Relaxed structures: MgScAu

In MgScAu, one Au atom in 9 (next to 3 Mg and 6 Sc) was replaced by Zn, Ag or Pt. All runs used one cell of 27 atoms, in which the atoms and the lattice relaxed.

MgScAu (P-62m), relaxed in r2SCAN:
{"group": "P-62m", "cell": {"a": 7.39, "c": 3.818}, "sites": [["Au", "1b", 0, 0, 0.5], ["Au", "2c", "1/3", "2/3", 0], ["Mg", "3f", 0, 0.2561, 0], ["Sc", "3g", 0, 0.5915, 0.5]]}

MgScAu (P-62m), relaxed in PBEsol:
{"group": "P-62m", "cell": {"a": 7.382, "c": 3.753}, "sites": [["Au", "1a", 0, 0, 0], ["Au", "2d", "1/3", "2/3", 0.5], ["Mg", "3g", 0, 0.7413, 0.5], ["Sc", "3f", 0, 0.4067, 0]]}

MgScAu (started in P-62m), relaxed in r2SCAN+SOC:
{"group": "P31m", "cell": {"a": 7.358, "c": 3.82}, "sites": [["Au", "1a", 0, 0, 0.0001], ["Au", "2b", "1/3", "2/3", 0.4998], ["Mg", "3c", 0, 0.7441, 0.5], ["Sc", "3c", 0, 0.4089, 0]]}

MgScAu (started in P-62m), relaxed in HSE06:
{"group": "P31m", "cell": {"a": 7.45, "c": 3.788}, "sites": [["Au", "1a", 0, 0, 0.9999], ["Au", "2b", "1/3", "2/3", 0.5], ["Mg", "3c", 0, 0.2576, 0.5], ["Sc", "3c", 0, 0.5918, 0]]}

MgScAu (started in P-62m), relaxed in HISS:
{"group": "P31m", "cell": {"a": 7.472, "c": 3.768}, "sites": [["Au", "1a", 0, 0, 0.9999], ["Au", "2b", "1/3", "2/3", 0.4999], ["Mg", "3c", 0, 0.2579, 0.5], ["Sc", "3c", 0, 0.5918, 0.0001]]}

Zn substituting for Au (next to 3 Mg and 6 Sc) in MgScAu (P-62m), 1 in 9, relaxed in r2SCAN:
{"group": "R3", "cell": {"a": 12.814, "c": 11.422}, "sites": [["Au", "3a", 0, 0, 0.4959], ["Au", "3a", 0, 0, 0.8372], ["Au", "9b", 0.0001, 0.6673, 0.1666], ["Au", "9b", 0.0014, 0.3343, 0.3333], ["Mg", "9b", 0.1709, 0.4189, 0.1656], ["Mg", "9b", 0.1712, 0.4191, 0.5015], ["Mg", "9b", 0.1716, 0.4211, 0.833], ["Sc", "9b", 0.0607, 0.8649, 0.6672], ["Sc", "9b", 0.0618, 0.8619, 0.9985], ["Sc", "9b", 0.0618, 0.8617, 0.3344], ["Zn", "3a", 0, 0, 0.1669]]}

Zn substituting for Au (next to 3 Mg and 6 Sc) in MgScAu (P-62m), 1 in 9, relaxed in PBEsol:
{"group": "R3", "cell": {"a": 12.781, "c": 11.264}, "sites": [["Au", "3a", 0, 0, 0.4955], ["Au", "3a", 0, 0, 0.8376], ["Au", "9b", 0.0001, 0.6673, 0.1666], ["Au", "9b", 0.0013, 0.334, 0.3333], ["Mg", "9b", 0.1724, 0.4198, 0.1656], ["Mg", "9b", 0.1726, 0.4198, 0.5015], ["Mg", "9b", 0.1732, 0.4221, 0.8329], ["Sc", "9b", 0.0615, 0.8655, 0.6673], ["Sc", "9b", 0.0628, 0.8622, 0.9982], ["Sc", "9b", 0.0628, 0.8618, 0.3345], ["Zn", "3a", 0, 0, 0.1669]]}

Zn substituting for Au (next to 3 Mg and 6 Sc) in MgScAu (P-62m), 1 in 9, relaxed in r2SCAN+SOC:
{"group": "R3", "cell": {"a": 12.752, "c": 11.45}, "sites": [["Au", "3a", 0, 0, 0.4953], ["Au", "3a", 0, 0, 0.8383], ["Au", "9b", 0, 0.6672, 0.1667], ["Au", "9b", 0.0019, 0.3343, 0.3333], ["Mg", "9b", 0.1707, 0.4189, 0.1654], ["Mg", "9b", 0.1708, 0.4189, 0.5019], ["Mg", "9b", 0.171, 0.4206, 0.8327], ["Sc", "9b", 0.0601, 0.8651, 0.6673], ["Sc", "9b", 0.0616, 0.8612, 0.3344], ["Sc", "9b", 0.0617, 0.8612, 0.9984], ["Zn", "3a", 0, 0, 0.1665]]}

Zn substituting for Au (next to 3 Mg and 6 Sc) in MgScAu (P-62m), 1 in 9, relaxed in HSE06:
{"group": "R3", "cell": {"a": 12.939, "c": 11.306}, "sites": [["Au", "3a", 0, 0, 0.1614], ["Au", "3a", 0, 0, 0.5051], ["Au", "9b", 0.0003, 0.6673, 0.8333], ["Au", "9b", 0.0021, 0.3345, 0], ["Mg", "9b", 0.1722, 0.4199, 0.8318], ["Mg", "9b", 0.1724, 0.4212, 0.4994], ["Mg", "9b", 0.1725, 0.42, 0.1688], ["Sc", "9b", 0.0607, 0.8651, 0.3338], ["Sc", "9b", 0.0625, 0.861, 0.0013], ["Sc", "9b", 0.0625, 0.8611, 0.665], ["Zn", "3a", 0, 0, 0.8335]]}

Zn substituting for Au (next to 3 Mg and 6 Sc) in MgScAu (P-62m), 1 in 9, relaxed in HISS:
{"group": "R3", "cell": {"a": 12.972, "c": 11.25}, "sites": [["Au", "3a", 0, 0, 0.1609], ["Au", "3a", 0, 0, 0.5055], ["Au", "9b", 0.0002, 0.6664, 0.4999], ["Au", "9b", 0.0023, 0.3347, 0], ["Mg", "9b", 0.1725, 0.4201, 0.8315], ["Mg", "9b", 0.1725, 0.4213, 0.4995], ["Mg", "9b", 0.1728, 0.4202, 0.169], ["Sc", "9b", 0.0605, 0.865, 0.3338], ["Sc", "9b", 0.0624, 0.8612, 0.6653], ["Sc", "9b", 0.0625, 0.8611, 0.001], ["Zn", "3a", 0, 0, 0.8335]]}

Ag substituting for Au (next to 3 Mg and 6 Sc) in MgScAu (P-62m), 1 in 9, relaxed in r2SCAN:
{"group": "R3", "cell": {"a": 12.816, "c": 11.474}, "sites": [["Ag", "3a", 0, 0, 0.8333], ["Au", "3a", 0, 0, 0.1648], ["Au", "3a", 0, 0, 0.5021], ["Au", "9b", 0.0002, 0.6678, 0.8333], ["Au", "9b", 0.0012, 0.3335, 0], ["Mg", "9b", 0.1703, 0.4189, 0.4991], ["Mg", "9b", 0.1705, 0.4186, 0.8329], ["Mg", "9b", 0.171, 0.419, 0.1679], ["Sc", "9b", 0.0606, 0.8646, 0.3335], ["Sc", "9b", 0.0619, 0.8609, 0.0029], ["Sc", "9b", 0.062, 0.861, 0.6636]]}

Ag substituting for Au (next to 3 Mg and 6 Sc) in MgScAu (P-62m), 1 in 9, relaxed in PBEsol:
{"group": "R3", "cell": {"a": 12.799, "c": 11.282}, "sites": [["Ag", "3a", 0, 0, 0.1666], ["Au", "3a", 0, 0, 0.4981], ["Au", "3a", 0, 0, 0.8354], ["Au", "9b", 0.0002, 0.6676, 0.1667], ["Au", "9b", 0.001, 0.3335, 0.3333], ["Mg", "9b", 0.1722, 0.4201, 0.8325], ["Mg", "9b", 0.1722, 0.4196, 0.1663], ["Mg", "9b", 0.1726, 0.4199, 0.5012], ["Sc", "9b", 0.0618, 0.865, 0.6668], ["Sc", "9b", 0.0631, 0.8616, 0.336], ["Sc", "9b", 0.0631, 0.8618, 0.9972]]}

Ag substituting for Au (next to 3 Mg and 6 Sc) in MgScAu (P-62m), 1 in 9, relaxed in r2SCAN+SOC:
{"group": "R3", "cell": {"a": 12.759, "c": 11.497}, "sites": [["Ag", "3a", 0, 0, 0.1665], ["Au", "3a", 0, 0, 0.4972], ["Au", "3a", 0, 0, 0.8366], ["Au", "9b", 0.0001, 0.6678, 0.1667], ["Au", "9b", 0.0017, 0.3337, 0.3333], ["Mg", "9b", 0.1698, 0.4186, 0.8322], ["Mg", "9b", 0.1704, 0.4186, 0.166], ["Mg", "9b", 0.1707, 0.4189, 0.5017], ["Sc", "9b", 0.06, 0.865, 0.6669], ["Sc", "9b", 0.0619, 0.8603, 0.3365], ["Sc", "9b", 0.0619, 0.8603, 0.9966]]}

Ag substituting for Au (next to 3 Mg and 6 Sc) in MgScAu (P-62m), 1 in 9, relaxed in HSE06:
{"group": "R3", "cell": {"a": 12.907, "c": 11.416}, "sites": [["Ag", "3a", 0, 0, 0.1667], ["Au", "3a", 0, 0, 0.498], ["Au", "3a", 0, 0, 0.8356], ["Au", "9b", 0.0003, 0.6682, 0.1666], ["Au", "9b", 0.0013, 0.3334, 0.3333], ["Mg", "9b", 0.171, 0.4192, 0.8322], ["Mg", "9b", 0.1712, 0.4189, 0.1662], ["Mg", "9b", 0.1718, 0.4194, 0.5015], ["Sc", "9b", 0.0606, 0.8646, 0.6668], ["Sc", "9b", 0.0623, 0.8602, 0.3371], ["Sc", "9b", 0.0625, 0.8605, 0.9961]]}

Ag substituting for Au (next to 3 Mg and 6 Sc) in MgScAu (P-62m), 1 in 9, relaxed in HISS:
{"group": "R3", "cell": {"a": 12.936, "c": 11.379}, "sites": [["Ag", "3a", 0, 0, 0.8335], ["Au", "3a", 0, 0, 0.1641], ["Au", "3a", 0, 0, 0.5027], ["Au", "9b", 0.0003, 0.6682, 0.8333], ["Au", "9b", 0.0016, 0.3336, 0.9999], ["Mg", "9b", 0.1709, 0.4189, 0.4988], ["Mg", "9b", 0.1713, 0.419, 0.8326], ["Mg", "9b", 0.172, 0.4196, 0.1684], ["Sc", "9b", 0.0603, 0.8647, 0.3334], ["Sc", "9b", 0.0624, 0.8599, 0.004], ["Sc", "9b", 0.0626, 0.8603, 0.6628]]}

Pt substituting for Au (next to 3 Mg and 6 Sc) in MgScAu (P-62m), 1 in 9, relaxed in r2SCAN:
{"group": "R3", "cell": {"a": 12.754, "c": 11.469}, "sites": [["Au", "3a", 0, 0, 0.5019], ["Au", "3a", 0, 0, 0.8304], ["Au", "9b", 0.0005, 0.667, 0.5], ["Au", "9b", 0.0015, 0.3338, 0.6666], ["Mg", "9b", 0.1705, 0.4174, 0.835], ["Mg", "9b", 0.1708, 0.4185, 0.1662], ["Mg", "9b", 0.1712, 0.4183, 0.4987], ["Pt", "3a", 0, 0, 0.1678], ["Sc", "9b", 0.0595, 0.8693, 0.0055], ["Sc", "9b", 0.0602, 0.8685, 0.3288], ["Sc", "9b", 0.0612, 0.8632, 0.6658]]}

Pt substituting for Au (next to 3 Mg and 6 Sc) in MgScAu (P-62m), 1 in 9, relaxed in PBEsol:
{"group": "R3", "cell": {"a": 12.757, "c": 11.245}, "sites": [["Au", "3a", 0, 0, 0.5031], ["Au", "3a", 0, 0, 0.8287], ["Au", "9b", 0.0004, 0.6668, 0.4999], ["Au", "9b", 0.0021, 0.3346, 0.6667], ["Mg", "9b", 0.1724, 0.4189, 0.1666], ["Mg", "9b", 0.1725, 0.4185, 0.8354], ["Mg", "9b", 0.173, 0.4192, 0.498], ["Pt", "3a", 0, 0, 0.1682], ["Sc", "9b", 0.0604, 0.8703, 0.0051], ["Sc", "9b", 0.0613, 0.8694, 0.3294], ["Sc", "9b", 0.0629, 0.8634, 0.6656]]}

Pt substituting for Au (next to 3 Mg and 6 Sc) in MgScAu (P-62m), 1 in 9, relaxed in r2SCAN+SOC:
{"group": "R3", "cell": {"a": 12.708, "c": 11.464}, "sites": [["Au", "3a", 0, 0, 0.1684], ["Au", "3a", 0, 0, 0.4972], ["Au", "9b", 0.0005, 0.6671, 0.1666], ["Au", "9b", 0.0016, 0.3338, 0.3333], ["Mg", "9b", 0.1705, 0.4174, 0.5017], ["Mg", "9b", 0.1706, 0.4184, 0.8328], ["Mg", "9b", 0.1711, 0.4183, 0.1654], ["Pt", "3a", 0, 0, 0.8345], ["Sc", "9b", 0.0594, 0.869, 0.6719], ["Sc", "9b", 0.0601, 0.8682, 0.9957], ["Sc", "9b", 0.0609, 0.863, 0.3325]]}

Pt substituting for Au (next to 3 Mg and 6 Sc) in MgScAu (P-62m), 1 in 9, relaxed in HSE06:
{"group": "R3", "cell": {"a": 12.867, "c": 11.364}, "sites": [["Au", "3a", 0, 0, 0.503], ["Au", "3a", 0, 0, 0.8295], ["Au", "9b", 0.0006, 0.667, 0.5], ["Au", "9b", 0.0017, 0.3343, 0.6666], ["Mg", "9b", 0.1716, 0.418, 0.8351], ["Mg", "9b", 0.1717, 0.4187, 0.1665], ["Mg", "9b", 0.172, 0.4186, 0.4983], ["Pt", "3a", 0, 0, 0.1677], ["Sc", "9b", 0.0595, 0.87, 0.0057], ["Sc", "9b", 0.0602, 0.8695, 0.3286], ["Sc", "9b", 0.0619, 0.8634, 0.6658]]}

Pt substituting for Au (next to 3 Mg and 6 Sc) in MgScAu (P-62m), 1 in 9, relaxed in HISS:
{"group": "R3", "cell": {"a": 12.907, "c": 11.3}, "sites": [["Au", "3a", 0, 0, 0.5035], ["Au", "3a", 0, 0, 0.8291], ["Au", "9b", 0.0006, 0.6671, 0.4999], ["Au", "9b", 0.0019, 0.3346, 0.6666], ["Mg", "9b", 0.172, 0.4187, 0.1668], ["Mg", "9b", 0.172, 0.4183, 0.8351], ["Mg", "9b", 0.1722, 0.4185, 0.498], ["Pt", "3a", 0, 0, 0.1677], ["Sc", "9b", 0.0594, 0.8701, 0.0056], ["Sc", "9b", 0.0602, 0.8698, 0.3288], ["Sc", "9b", 0.0621, 0.8635, 0.6659]]}
